Relaxed crystal structures

MgHgAsO4 (P-1), relaxed in r2SCAN+rVV10:
{"group": "P-1", "cell": {"a": 5.093, "b": 5.03, "c": 9.103, "alpha": 90.05, "beta": 101.87, "gamma": 120.16}, "sites": [["Mg", "2i", 0.6664, 0.334, -0.0018], ["As", "2i", 0.0938, 0.0475, 0.1891], ["O", "2i", 0.2142, 0.1089, 0.381], ["O", "2i", 0.3822, 0.0354, 0.128], ["O", "2i", 0.0618, 0.3507, 0.129], ["O", "2i", 0.7457, 0.7114, 0.1368], ["Hg", "2i", 0.7106, 0.357, 0.4472]]}

MgHgPO4 (P-1), relaxed in r2SCAN+rVV10:
{"group": "P-1", "cell": {"a": 4.894, "b": 4.877, "c": 9.185, "alpha": 89.63, "beta": 101.52, "gamma": 120.24}, "sites": [["Mg", "2i", 0.6659, 0.3338, -0.0024], ["P", "2i", 0.0923, 0.0452, 0.1841], ["O", "2i", 0.1925, 0.0944, 0.3575], ["O", "2i", 0.3653, 0.0343, 0.1275], ["O", "2i", 0.0611, 0.3296, 0.128], ["O", "2i", 0.7646, 0.7284, 0.1354], ["Hg", "2i", 0.7043, 0.3549, 0.4368]]}

Mg2Hg3(AsO4)2 (P-1), relaxed in r2SCAN+rVV10:
{"group": "P-1", "cell": {"a": 5.084, "b": 5.081, "c": 9.694, "alpha": 90.02, "beta": 87.01, "gamma": 120.45}, "sites": [["Mg", "2i", 0.667, 0.3341, -0.0019], ["As", "2i", -0.0225, -0.0109, 0.1726], ["O", "2i", -0.0172, -0.0069, 0.3475], ["O", "2i", 0.3042, -0.0043, 0.1171], ["O", "2i", -0.0175, 0.3083, 0.1173], ["O", "2i", 0.6613, 0.6688, 0.1247], ["Hg", "2i", 0.4598, 0.2309, 0.4055], ["Hg", "1g", 0, 0.5, 0.5]]}

MgInPO4 (R-3), relaxed in r2SCAN+rVV10:
{"group": "R-3", "cell": {"a": 4.836, "c": 30.158}, "sites": [["Mg", "6c", 0, 0, 0.3359], ["P", "6c", 0, 0, 0.0563], ["O", "6c", 0, 0, 0.1067], ["O", "18f", 0.3084, 0.01, 0.039], ["In", "6c", 0, 0, 0.214]]}

MgHgPO4 (P-1), relaxed in r2SCAN:
{"group": "P-1", "cell": {"a": 4.906, "b": 4.891, "c": 9.517, "alpha": 89.6, "beta": 102.27, "gamma": 120.2}, "sites": [["Mg", "2i", 0.6659, 0.3336, -0.002], ["P", "2i", 0.0977, 0.0477, 0.1784], ["O", "2i", 0.1987, 0.0968, 0.3467], ["O", "2i", 0.3693, 0.0363, 0.1246], ["O", "2i", 0.0654, 0.3307, 0.1241], ["O", "2i", 0.7695, 0.7316, 0.1304], ["Hg", "2i", 0.7061, 0.3552, 0.4326]]}

MgHgPO4 (C2/c), relaxed in r2SCAN+rVV10:
{"group": "C2/c", "cell": {"a": 4.877, "b": 8.456, "c": 17.902, "beta": 89.61}, "sites": [["Mg", "4e", 0, 0.9589, 0.25], ["Mg", "4e", 0, 0.2919, 0.25], ["P", "8f", -0.0018, 0.6254, 0.342], ["O", "8f", -0.0029, 0.6316, 0.4286], ["O", "8f", 0.8484, 0.7761, 0.3143], ["O", "8f", 0.2984, 0.6238, 0.3139], ["O", "8f", 0.848, 0.4737, 0.3171], ["Hg", "8f", 0.0016, 0.8676, 0.4686]]}

MgHgPO4 (P1), relaxed in r2SCAN+rVV10:
{"group": "P1", "cell": {"a": 5.406, "b": 4.886, "c": 8.296, "alpha": 86.28, "beta": 76.57, "gamma": 87.11}, "sites": [["Mg", "1a", 0.241, 0.971, 0.025], ["Mg", "1a", 0.7376, 0.47, 1.0504], ["P", "1a", 0.3162, 0.4394, 0.8296], ["P", "1a", 0.6788, 0.9017, 0.2416], ["O", "1a", 0.3042, 0.7518, 0.8273], ["O", "1a", 0.6854, 0.2116, 0.2404], ["O", "1a", 0.0582, 0.3113, 0.9148], ["O", "1a", 0.4979, 0.3077, 0.9347], ["O", "1a", 0.9386, 0.7704, 0.156], ["O", "1a", 0.4979, 0.7999, 0.1384], ["O", "1a", 0.4011, 0.3469, 0.65], ["O", "1a", 0.5944, 0.786, 0.4233], ["Hg", "1a", 0.7763, 1.1662, 0.583], ["Hg", "1a", 0.2125, -0.0713, 0.5295]]}
